Relaxed structures from a DFT study of interstitial H near the interface of amorphous Al2O3 on β-Ga2O3(-201)

They can include metastable forms and reference structures, such as a clean host or a free molecule. Learned potentials proposed many of the starting structures, and made any amorphous part.

A periodic cell (Al48Ga60HO162, charge +1), relaxed in r2SCAN:
271
Lattice="10.5862 0 0 0.3246 10.5813 0 0 0 25.3893" pbc="T T T"
Ga 3.475 6.624 0.026
Al 0.465 9.974 0.023
Ga 9.879 2.297 0.325
Ga 1.65 4.223 0.44
Ga 7.897 0.195 0.473
O 3.303 4.865 0.85
O 7.551 9.147 1.019
O 0.985 2.662 1.094
O 0.361 5.516 1.075
O 4.767 9.99 1.137
O 9.626 0.498 1.197
O 3.882 1.958 1.242
O 6.245 4.067 1.165
O 8.357 6.141 1.179
O 6.661 1.467 1.264
O 2.654 7.663 1.275
O 10.488 8.492 1.303
O 1.859 10.427 1.308
O 8.844 3.398 1.452
Ga 4.32 3.79 2.075
Ga 8.679 8.045 2.134
Ga 3.217 9.285 2.151
Ga 2.08 1.611 2.256
Ga 6.666 5.707 2.252
Ga 1.051 7.194 2.26
Ga 5.076 0.817 2.416
Ga 7.314 2.85 2.501
Ga 9.49 4.926 2.488
Ga 10.855 10.105 2.637
O 4.954 5.387 3.029
O 7.08 7.385 3.071
O 2.795 3.212 3.188
O 3.329 0.403 3.292
O 5.53 2.561 3.329
O 9.899 6.707 3.256
O 7.736 4.609 3.423
O 2.091 6.023 3.422
O 4.31 8.191 3.359
O 1.505 8.819 3.397
O 9.251 9.435 3.424
O 0.652 1.058 3.5
O 6.473 10.272 3.501
O 8.367 1.737 3.607
O 10.578 3.9 3.592
Ga 3.788 6.526 3.952
Ga 5.982 8.563 4.011
Ga 1.704 4.356 4.11
Ga 7.811 0.083 4.179
Ga 10.044 2.244 4.183
Ga 9.775 6.883 5.139
Ga 3.204 0.534 5.16
Ga 5.392 2.648 5.201
Ga 7.611 4.739 5.305
Ga 1.398 8.957 5.256
O 4.915 0.955 5.702
O 9.319 5.198 5.735
O 0.877 7.272 5.725
O 3.096 9.427 5.716
O 7.101 3.048 5.75
O 3.693 6.612 5.845
O 4.238 3.854 5.923
O 6.429 5.96 5.924
O 8.616 8.057 5.928
O 5.877 8.706 5.882
O 7.702 0.249 6.006
O 2.071 1.727 5.961
O 9.889 2.386 6.015
O 1.52 4.494 5.956
O 10.801 10.17 5.967
Ga 4.868 5.387 6.947
Ga 4.113 8.356 6.938
Ga 0.52 1.133 7.002
Ga 8.126 2.015 7.04
Ga 2.702 3.256 6.991
Ga 10.318 4.139 7.02
Ga 1.912 6.235 6.969
Ga 7.066 7.491 6.962
Ga 9.247 9.583 6.998
Ga 6.269 10.487 6.982
O 2.542 7.787 7.939
O 9.334 0.769 8.011
O 6.559 1.44 8.01
O 0.937 2.899 8.005
O 8.739 3.579 8.008
O 3.13 5.03 7.985
O 0.37 5.665 8.015
O 5.293 7.125 7.964
O 7.469 9.222 7.986
O 4.726 9.893 7.964
O 1.566 0.053 8.2
O 3.749 2.184 8.193
O 5.917 4.314 8.19
O 8.105 6.414 8.195
O 10.292 8.512 8.202
Ga 3.256 0.505 8.768
Ga 5.421 2.648 8.799
Ga 7.588 4.764 8.819
Ga 9.79 6.847 8.803
Ga 1.397 8.958 8.779
Ga 5.176 7.258 9.843
Ga 9.202 0.911 9.876
Ga 0.796 3.047 9.872
Ga 2.987 5.157 9.863
Ga 7.351 9.366 9.858
O 0.319 1.353 10.398
O 2.505 3.469 10.392
O 4.685 5.586 10.418
O 6.871 7.681 10.407
O 9.047 9.802 10.403
O 3.125 0.643 10.619
O 8.038 2.121 10.62
O 10.213 4.247 10.619
O 1.826 6.348 10.646
O 4.004 8.449 10.596
O 1.258 9.094 10.628
O 6.185 10.58 10.594
O 5.299 2.779 10.652
O 7.473 4.899 10.673
O 9.667 6.995 10.659
Ga 1.356 0.283 11.631
Ga 6.483 1.533 11.644
Ga 4.643 9.989 11.62
Ga 3.535 2.416 11.664
Ga 8.667 3.663 11.661
Ga 5.698 4.535 11.712
Ga 0.258 5.772 11.684
Ga 7.888 6.637 11.715
Ga 2.456 7.877 11.656
Ga 10.084 8.739 11.667
O 1.985 1.815 12.633
O 10.704 10.291 12.623
O 4.731 1.174 12.706
O 6.928 3.299 12.729
O 4.125 3.965 12.66
O 6.32 6.075 12.701
O 8.524 8.181 12.662
O 2.875 9.614 12.659
O 7.52 0.448 12.825
O 9.716 2.582 12.822
O 1.3 4.682 12.839
O 9.115 5.419 12.767
O 0.682 7.539 12.775
O 5.682 8.915 12.819
O 3.461 6.85 12.932
Ga 9.216 0.906 13.349
Ga 0.821 3.008 13.391
Ga 7.362 9.358 13.415
Ga 2.963 5.159 13.455
Ga 5.155 7.28 13.462
Al 2.783 9.736 14.431
Al 4.657 1.213 14.513
Al 6.875 3.383 14.529
Al 9.126 5.5 14.594
Al 0.55 7.649 14.593
O 4.441 10.154 14.935
O 6.285 1.761 14.989
O 1.286 0.251 15.141
O 8.533 3.876 15.064
O 10.763 5.98 15.105
O 9.072 0.989 15.183
O 0.73 2.922 15.216
O 5.653 4.533 15.198
O 2.155 8.239 15.15
O 3.514 2.315 15.349
O 2.869 5.058 15.261
O 7.996 6.685 15.304
O 5.318 7.38 15.306
O 7.25 9.497 15.254
O 9.972 8.763 15.39
Al 6.417 6.074 15.91
Al 1.848 1.721 16.005
Al 7.292 0.682 16.109
Al 4.049 3.905 16.091
Al 9.625 2.736 16.203
Al 5.545 9.059 16.164
Al 10.486 10.359 16.167
Al 1.341 5.165 16.438
Al 8.436 8.304 16.419
Al 2.331 8.311 16.955
O 5.628 0.137 17.062
O 0.094 1.377 17.118
O 7.953 2.263 17.06
O 10.452 4.185 17.167
O 8.702 10.207 17.235
O 1.485 6.791 17.341
O 6.721 8.089 17.34
O 3.936 9.05 17.262
O 2.624 4.183 17.427
O 6.91 5.258 17.386
O 2.596 1.04 17.546
O 1.024 9.453 17.452
O 5.073 3.534 17.66
O 9.279 7.205 17.693
Al 4.079 0.14 17.923
Al 6.951 3.411 18.081
Al 1.067 0.43 18.273
Al 8.184 5.952 18.362
Al 3.79 4.133 18.715
Al 0.293 7.443 18.665
Al 7.748 0.535 18.805
Al 10.18 4.112 18.893
O 8.431 4.257 18.981
Al 6.581 8.264 19.115
O 6.584 1.913 19.152
O 10.648 5.763 19.527
O 2.065 7.908 19.645
O 4.346 0.418 19.682
O 4.134 5.568 19.687
O 7.445 6.806 19.724
O 4.884 8.304 19.745
O 7.492 9.635 19.713
O 0.421 2.877 19.833
O 1.117 0.185 19.946
O 9.081 0.693 19.904
O 10.257 8.6 19.91
O 3.464 2.938 19.98
Al 3.553 7.169 20.171
Al 5.176 2.063 20.257
Al 1.905 3.082 20.776
Al 1.191 9.12 20.831
Al 9.016 9.609 20.85
Al 4.402 9.68 20.819
Al 10.483 1.29 20.875
O 5.813 3.724 20.949
Al 5.001 5.292 21.329
Al 0.27 5.849 21.267
Al 7.929 6.514 21.4
O 1.606 4.682 21.616
O 9.202 5.263 21.84
O 2.873 9.45 21.77
O 1.523 1.855 21.927
O 3.999 6.819 21.883
O 8.599 8.045 21.933
O 10.565 10.255 21.922
O 5.367 1.484 21.969
O 0.837 7.353 21.973
O 6.364 6.234 22.1
O 5.493 9.264 22.137
O 9.458 2.227 22.236
O 8.111 10.534 22.35
Al 6.11 0.052 22.686
Al 5.592 3.146 22.72
O 4.208 4.337 22.683
Al 8.867 3.763 22.876
Al 5.387 7.502 23.028
Al 2.598 4.802 23.093
Al 9.237 0.662 23.2
O 7.173 3.722 23.481
Al 3.059 9.522 23.547
Al 1.668 1.796 23.642
Al 0.894 7.435 23.691
Al 8.588 8.356 23.666
O 2.99 0.646 24.094
O 1.989 3.476 24.124
O 6.889 8.059 24.058
O 2.084 6.165 24.157
O 1.493 8.99 24.248
O 9.806 7.079 24.25
O 4.241 8.41 24.306
O 5.787 0.099 24.445
O 0.206 1.069 24.356
O 5.228 2.572 24.424
O 9.709 4.156 24.421
O 9.403 9.765 24.427
O 5.117 6.241 24.645
O 8.249 1.702 24.7
H 5.357 5.308 24.665
Al 4.412 1.148 25.084
Al 6.827 2.899 25.132
Al 9.546 5.68 25.29
Ga 5.931 9.036 25.348

A periodic cell (Al48Ga60HO162, net moment 1 μB), relaxed in r2SCAN:
271
Lattice="10.5862 0 0 0.3246 10.5813 0 0 0 25.3893" pbc="T T T"
Al 0.458 9.939 0.031
Ga 5.962 8.687 0.128
Ga 3.671 6.657 0.225
Ga 9.874 2.267 0.337
Ga 7.831 0.144 0.424
Ga 1.662 4.25 0.437
O 3.357 4.86 0.832
O 5.443 6.943 0.787
O 7.597 9.08 1.041
O 0.975 2.679 1.09
O 0.356 5.518 1.064
O 4.757 9.956 1.107
O 9.589 0.478 1.179
O 3.876 1.914 1.241
O 6.192 4.023 1.164
O 8.377 6.157 1.199
O 6.649 1.439 1.263
O 2.601 7.695 1.286
O 10.483 8.504 1.317
O 1.845 10.435 1.316
O 8.793 3.401 1.389
Ga 6.452 5.891 2.036
Ga 4.33 3.766 2.087
Ga 2.071 1.607 2.231
Ga 1.027 7.189 2.244
Ga 8.683 8.028 2.195
Ga 3.204 9.279 2.171
Ga 5.062 0.797 2.423
Ga 7.265 2.907 2.488
Ga 9.388 4.954 2.474
Ga 10.837 10.116 2.631
O 4.932 5.313 3.134
O 2.761 3.209 3.171
O 7.112 7.368 3.172
O 3.312 0.389 3.301
O 5.502 2.528 3.338
O 9.896 6.724 3.269
O 7.667 4.641 3.362
O 2.066 6.032 3.426
O 4.281 8.191 3.42
O 1.486 8.837 3.41
O 0.626 1.079 3.492
O 9.253 9.453 3.459
O 6.45 10.261 3.513
O 8.325 1.77 3.596
O 10.518 3.93 3.568
Ga 3.776 6.5 3.96
Ga 5.978 8.543 4.024
Ga 1.657 4.359 4.073
Ga 7.789 0.108 4.159
Ga 10.008 2.266 4.154
Ga 9.754 6.89 5.139
Ga 3.19 0.53 5.158
Ga 5.375 2.654 5.197
Ga 7.559 4.776 5.211
Ga 1.38 8.962 5.251
O 4.892 0.965 5.721
O 9.265 5.213 5.731
O 0.851 7.285 5.745
O 7.073 3.087 5.752
O 3.066 9.439 5.754
O 4.221 3.849 5.943
O 1.491 4.493 5.938
O 6.407 5.969 5.948
O 3.664 6.611 5.868
O 5.859 8.717 5.905
O 7.684 0.266 6
O 2.059 1.724 5.967
O 9.869 2.396 6.001
O 8.606 8.063 5.953
O 10.79 10.174 5.984
Ga 4.852 5.388 6.946
Ga 4.098 8.358 6.946
Ga 0.502 1.141 6.991
Ga 8.104 2.034 7.017
Ga 2.678 3.259 6.978
Ga 10.289 4.149 6.99
Ga 1.9 6.239 6.959
Ga 7.052 7.496 6.963
Ga 9.231 9.596 6.991
Ga 6.253 10.49 6.978
O 9.315 0.783 8.007
O 6.545 1.45 8.009
O 0.917 2.907 7.997
O 8.73 3.578 8.017
O 3.106 5.029 7.989
O 0.35 5.665 8.008
O 5.277 7.13 7.978
O 2.528 7.785 7.961
O 7.458 9.236 7.993
O 4.715 9.897 7.985
O 1.541 0.07 8.219
O 3.723 2.197 8.209
O 5.892 4.327 8.212
O 8.085 6.429 8.217
O 10.27 8.529 8.221
Ga 3.239 0.512 8.765
Ga 5.403 2.652 8.793
Ga 7.576 4.767 8.806
Ga 9.778 6.854 8.795
Ga 1.382 8.966 8.775
Ga 5.17 7.26 9.845
Ga 9.194 0.918 9.864
Ga 0.787 3.052 9.857
Ga 2.979 5.159 9.858
Ga 7.346 9.371 9.856
O 0.306 1.364 10.409
O 2.49 3.476 10.405
O 4.671 5.593 10.435
O 6.861 7.691 10.423
O 9.038 9.814 10.416
O 5.858 0 10.607
O 3.119 0.646 10.625
O 8.035 2.121 10.629
O 10.211 4.248 10.627
O 4.002 8.448 10.612
O 1.254 9.098 10.633
O 5.292 2.78 10.655
O 7.469 4.9 10.673
O 1.823 6.348 10.657
O 9.665 6.997 10.661
Ga 1.351 0.286 11.628
Ga 6.479 1.535 11.645
Ga 4.64 9.991 11.623
Ga 3.53 2.418 11.662
Ga 8.664 3.664 11.657
Ga 5.696 4.536 11.709
Ga 0.257 5.772 11.683
Ga 7.888 6.638 11.71
Ga 2.453 7.88 11.659
Ga 10.082 8.742 11.665
O 1.984 1.815 12.64
O 10.704 10.292 12.63
O 4.73 1.177 12.711
O 6.927 3.303 12.735
O 4.126 3.963 12.667
O 6.322 6.074 12.707
O 8.525 8.181 12.666
O 2.873 9.617 12.665
O 7.516 0.455 12.835
O 9.711 2.589 12.833
O 9.116 5.421 12.771
O 0.683 7.541 12.781
O 5.679 8.919 12.83
O 1.296 4.687 12.85
O 3.459 6.854 12.945
Ga 9.215 0.908 13.349
Ga 0.82 3.009 13.392
Ga 7.363 9.359 13.414
Ga 2.964 5.158 13.456
Ga 5.157 7.279 13.464
Al 2.789 9.739 14.435
Al 4.664 1.215 14.515
Al 6.883 3.385 14.533
Al 9.135 5.499 14.595
Al 0.559 7.647 14.596
O 4.447 10.157 14.939
O 6.293 1.764 14.996
O 1.293 0.254 15.144
O 8.541 3.878 15.074
O 0.186 5.978 15.113
O 9.082 0.988 15.186
O 0.736 2.926 15.221
O 5.663 4.535 15.208
O 2.162 8.241 15.156
O 2.878 5.055 15.266
O 8.01 6.682 15.315
O 5.33 7.379 15.311
O 7.261 9.496 15.255
O 3.522 2.313 15.354
O 9.984 8.76 15.396
Al 6.43 6.075 15.921
Al 1.854 1.722 16.011
Al 7.303 0.679 16.113
Al 4.061 3.901 16.096
Al 9.638 2.738 16.212
Al 5.559 9.059 16.163
Al 10.498 10.36 16.171
Al 1.355 5.159 16.443
Al 8.458 8.297 16.425
Al 2.338 8.314 16.961
O 5.641 0.133 17.06
O 0.105 1.38 17.124
O 7.969 2.26 17.065
O 10.473 4.18 17.186
O 8.719 10.204 17.234
O 1.503 6.785 17.343
O 6.745 8.081 17.337
O 3.946 9.052 17.257
O 2.644 4.172 17.429
O 6.926 5.249 17.394
O 2.602 1.04 17.548
O 1.036 9.461 17.452
O 5.09 3.512 17.664
O 9.307 7.191 17.704
Al 4.09 0.144 17.916
Al 6.97 3.403 18.09
Al 1.074 0.43 18.287
Al 8.206 5.941 18.363
Al 3.805 4.109 18.723
Al 0.325 7.418 18.69
Al 7.79 0.534 18.817
Al 10.214 4.101 18.919
O 8.46 4.252 18.987
Al 6.622 8.267 19.112
O 6.62 1.91 19.169
O 10.703 5.742 19.558
O 2.098 7.899 19.628
O 4.364 0.438 19.667
O 4.171 5.554 19.662
O 7.476 6.801 19.724
O 4.918 8.335 19.712
O 7.54 9.629 19.706
O 9.141 0.682 19.888
O 0.461 2.868 19.859
O 10.295 8.578 19.925
O 1.164 0.166 19.957
O 3.484 2.934 20.003
Al 3.604 7.169 20.113
Al 5.211 2.058 20.281
Al 1.936 3.062 20.823
Al 4.406 9.708 20.796
Al 10.524 1.267 20.902
Al 1.226 9.096 20.854
Al 9.05 9.599 20.867
O 5.811 3.711 20.977
Al 5.026 5.291 21.341
Al 0.329 5.818 21.307
Al 7.986 6.489 21.397
O 1.665 4.654 21.674
O 9.243 5.23 21.84
O 4.085 6.855 21.801
O 2.909 9.422 21.772
O 8.64 8.025 21.93
O 10.595 10.232 21.922
O 5.388 1.466 21.98
O 1.569 1.818 21.959
O 0.904 7.32 22.009
O 6.405 6.233 22.082
O 5.54 9.31 22.083
O 9.492 2.199 22.233
O 8.138 10.544 22.319
Al 6.154 0.061 22.75
Al 5.598 3.124 22.767
O 4.29 4.406 22.774
Al 5.474 7.64 22.827
Al 8.904 3.725 22.896
Al 9.256 0.638 23.216
Al 2.647 4.752 23.177
O 7.197 3.686 23.494
Al 3.097 9.407 23.562
Al 1.733 1.716 23.683
Al 0.977 7.365 23.744
Al 8.627 8.282 23.68
O 6.91 7.966 23.995
O 3.05 0.528 24.106
O 2.063 3.4 24.158
O 2.191 6.125 24.223
O 4.262 8.154 24.191
H 7.645 5.611 24.315
O 9.871 7.045 24.253
O 1.522 8.95 24.268
O 0.233 1.023 24.36
O 5.269 2.414 24.415
O 9.786 4.11 24.408
O 9.407 9.724 24.407
O 6.189 10.493 24.505
O 8.252 1.662 24.675
Al 4.482 0.968 25.151
Al 6.816 2.863 25.168
Al 9.512 5.641 25.273

A periodic cell (Al48Ga60HO162, net moment 1 μB), relaxed in r2SCAN:
271
Lattice="10.5862 0 0 0.3246 10.5813 0 0 0 25.3893" pbc="T T T"
Al 0.457 9.94 0.039
Ga 5.965 8.692 0.149
Ga 3.67 6.641 0.253
Ga 7.816 0.163 0.398
Ga 9.869 2.25 0.359
Ga 1.689 4.219 0.491
O 5.449 6.939 0.748
O 3.384 4.842 0.808
O 7.617 9.077 0.998
O 0.97 2.654 1.083
O 0.419 5.526 1.057
O 8.396 6.142 1.143
O 4.769 9.966 1.084
O 9.575 0.478 1.159
O 6.654 1.455 1.238
O 3.891 1.919 1.229
O 6.193 4.04 1.162
O 2.599 7.709 1.265
O 10.488 8.506 1.294
O 1.842 10.437 1.305
O 8.765 3.4 1.353
Ga 6.446 5.89 2.031
Ga 4.339 3.764 2.104
Ga 2.072 1.598 2.242
Ga 8.689 8.033 2.184
Ga 3.206 9.281 2.176
Ga 1.038 7.199 2.257
Ga 5.059 0.8 2.433
Ga 7.264 2.905 2.505
Ga 9.364 4.96 2.481
Ga 10.835 10.118 2.635
O 2.747 3.219 3.14
O 4.929 5.321 3.119
O 7.112 7.372 3.128
O 9.892 6.725 3.249
O 3.312 0.387 3.293
O 5.502 2.529 3.334
O 7.66 4.644 3.355
O 2.076 6.032 3.413
O 4.29 8.186 3.397
O 1.489 8.838 3.401
O 9.251 9.454 3.439
O 0.622 1.08 3.482
O 10.517 3.925 3.536
O 6.461 10.253 3.486
O 8.335 1.763 3.58
Ga 3.781 6.501 3.977
Ga 5.984 8.537 4.026
Ga 1.651 4.365 4.077
Ga 7.791 0.105 4.164
Ga 10.01 2.269 4.164
Ga 9.752 6.889 5.136
Ga 3.191 0.525 5.164
Ga 5.376 2.652 5.208
Ga 7.559 4.774 5.219
Ga 1.379 8.959 5.254
O 4.9 0.955 5.709
O 7.081 3.079 5.743
O 9.272 5.205 5.718
O 0.853 7.278 5.734
O 3.071 9.43 5.744
O 4.217 3.85 5.934
O 1.486 4.492 5.937
O 6.403 5.971 5.938
O 3.662 6.613 5.874
O 8.602 8.065 5.942
O 5.86 8.716 5.902
O 7.685 0.266 5.999
O 2.056 1.723 5.96
O 9.869 2.395 6.003
O 10.788 10.174 5.975
Ga 4.851 5.387 6.947
Ga 0.503 1.138 6.99
Ga 8.105 2.031 7.023
Ga 2.677 3.257 6.977
Ga 10.288 4.148 6.996
Ga 1.897 6.238 6.965
Ga 7.052 7.494 6.962
Ga 4.097 8.356 6.952
Ga 9.232 9.592 6.989
Ga 6.254 10.486 6.982
O 9.318 0.778 8.009
O 6.545 1.447 8.012
O 0.919 2.902 7.999
O 8.731 3.575 8.021
O 3.106 5.023 7.99
O 0.35 5.663 8.013
O 5.28 7.126 7.98
O 2.527 7.782 7.965
O 7.46 9.231 7.994
O 4.715 9.894 7.987
O 1.54 0.068 8.222
O 3.721 2.195 8.21
O 5.891 4.325 8.213
O 8.083 6.428 8.218
O 10.268 8.527 8.224
Ga 3.238 0.51 8.767
Ga 5.402 2.65 8.794
Ga 7.575 4.765 8.81
Ga 9.777 6.851 8.798
Ga 1.381 8.964 8.778
Ga 5.175 7.251 9.844
Ga 9.198 0.908 9.863
Ga 0.791 3.043 9.856
Ga 2.982 5.15 9.857
Ga 7.35 9.36 9.855
O 0.306 1.359 10.425
O 2.49 3.469 10.42
O 4.672 5.587 10.449
O 6.862 7.684 10.44
O 9.038 9.808 10.432
O 3.121 0.641 10.632
O 8.042 2.11 10.641
O 10.216 4.237 10.639
O 4.007 8.438 10.62
O 1.254 9.091 10.642
O 6.189 10.57 10.616
O 5.294 2.774 10.662
O 7.47 4.893 10.682
O 1.828 6.336 10.668
O 9.664 6.988 10.67
Ga 1.355 0.277 11.631
Ga 6.483 1.525 11.64
Ga 4.642 9.981 11.617
Ga 3.533 2.408 11.665
Ga 8.669 3.654 11.656
Ga 5.7 4.527 11.71
Ga 0.26 5.761 11.682
Ga 7.893 6.627 11.715
Ga 2.458 7.87 11.654
Ga 10.086 8.732 11.667
O 10.711 10.278 12.649
O 4.736 1.169 12.718
O 1.991 1.8 12.66
O 6.931 3.292 12.741
O 4.133 3.95 12.684
O 6.33 6.059 12.727
O 8.534 8.165 12.684
O 2.878 9.608 12.669
O 9.117 5.407 12.786
O 0.685 7.528 12.784
O 5.675 8.916 12.844
O 7.513 0.453 12.853
O 9.708 2.587 12.854
O 1.293 4.682 12.868
O 3.457 6.85 12.956
Ga 9.219 0.9 13.344
Ga 0.824 2.999 13.391
Ga 7.366 9.35 13.402
Ga 2.967 5.151 13.451
Ga 5.159 7.269 13.458
Al 2.793 9.729 14.431
Al 4.67 1.206 14.511
Al 6.886 3.37 14.526
Al 9.14 5.479 14.6
Al 0.562 7.632 14.586
O 6.297 1.755 15.018
O 4.449 10.151 14.952
O 8.534 3.862 15.104
O 0.187 5.968 15.127
O 1.296 0.232 15.162
O 9.086 0.982 15.191
O 0.741 2.914 15.23
O 5.666 4.515 15.214
O 2.164 8.228 15.15
O 2.883 5.049 15.267
O 8.02 6.661 15.338
O 5.337 7.366 15.315
O 7.267 9.481 15.253
O 3.527 2.299 15.358
O 9.994 8.74 15.404
Al 6.428 6.055 15.908
Al 1.861 1.71 16.009
Al 7.315 0.65 16.098
Al 4.062 3.889 16.08
Al 9.65 2.718 16.216
Al 5.565 9.045 16.153
Al 10.503 10.345 16.168
Al 1.355 5.146 16.434
Al 8.464 8.286 16.415
Al 2.344 8.3 16.943
O 5.657 0.109 17.072
O 0.113 1.361 17.132
O 7.99 2.219 17.115
O 10.473 4.17 17.192
O 8.74 10.186 17.223
O 6.763 8.072 17.339
O 3.948 9.035 17.252
O 2.635 4.152 17.423
O 6.899 5.244 17.406
O 1.513 6.775 17.351
O 2.609 1.026 17.549
O 1.038 9.43 17.469
O 5.089 3.494 17.665
O 9.295 7.192 17.735
Al 4.096 0.129 17.905
Al 6.971 3.4 18.088
Al 1.084 0.409 18.285
Al 8.169 5.957 18.364
Al 3.797 4.095 18.702
Al 0.333 7.429 18.675
Al 7.831 0.581 18.775
Al 10.218 4.12 18.922
O 8.46 4.283 19.002
Al 6.648 8.32 19.094
O 6.635 1.924 19.183
O 4.165 5.548 19.648
O 10.733 5.754 19.561
O 4.372 0.459 19.657
O 2.138 7.897 19.653
O 4.943 8.389 19.669
O 7.582 9.662 19.685
O 7.418 6.805 19.759
O 9.18 0.705 19.861
O 0.477 2.894 19.871
O 10.317 8.579 19.931
O 1.197 0.169 19.959
O 3.504 2.949 20.014
Al 3.672 7.199 20.067
Al 5.216 2.053 20.263
Al 1.954 3.072 20.828
Al 9.078 9.643 20.845
Al 4.43 9.735 20.791
Al 10.554 1.281 20.893
Al 1.254 9.098 20.856
O 5.834 3.707 20.974
Al 5.01 5.244 21.288
Al 0.402 5.829 21.297
Al 8.109 6.51 21.351
O 1.722 4.667 21.682
O 4.327 6.884 21.728
O 9.304 5.246 21.829
O 2.951 9.421 21.779
O 8.639 8.056 21.928
O 10.616 10.25 21.91
O 5.389 1.475 21.971
O 1.587 1.831 21.965
O 0.938 7.339 22.006
O 5.609 9.329 22.041
O 9.513 2.22 22.22
O 6.574 6.035 22.22
O 7.84 0.007 22.285
Al 6.19 0.089 22.737
Al 5.604 3.111 22.766
O 4.314 4.428 22.766
Al 8.946 3.736 22.897
H 6.81 5.334 22.914
Al 5.484 7.731 22.873
Al 9.278 0.657 23.207
Al 2.665 4.74 23.214
O 7.197 3.829 23.467
Al 3.095 9.446 23.575
Al 1.741 1.724 23.695
Al 0.999 7.381 23.744
Al 8.639 8.293 23.689
O 6.921 7.941 23.981
O 3.075 0.558 24.103
O 2.072 3.402 24.177
O 2.242 6.162 24.187
O 9.878 7.045 24.228
O 4.275 8.212 24.163
O 0.235 1.03 24.35
O 1.521 8.973 24.256
O 5.329 2.425 24.403
O 9.781 4.167 24.393
O 9.407 9.743 24.385
O 6.223 10.498 24.484
O 8.255 1.709 24.633
Al 4.519 0.977 25.159
Al 6.851 2.908 25.203
Al 9.606 5.665 25.303
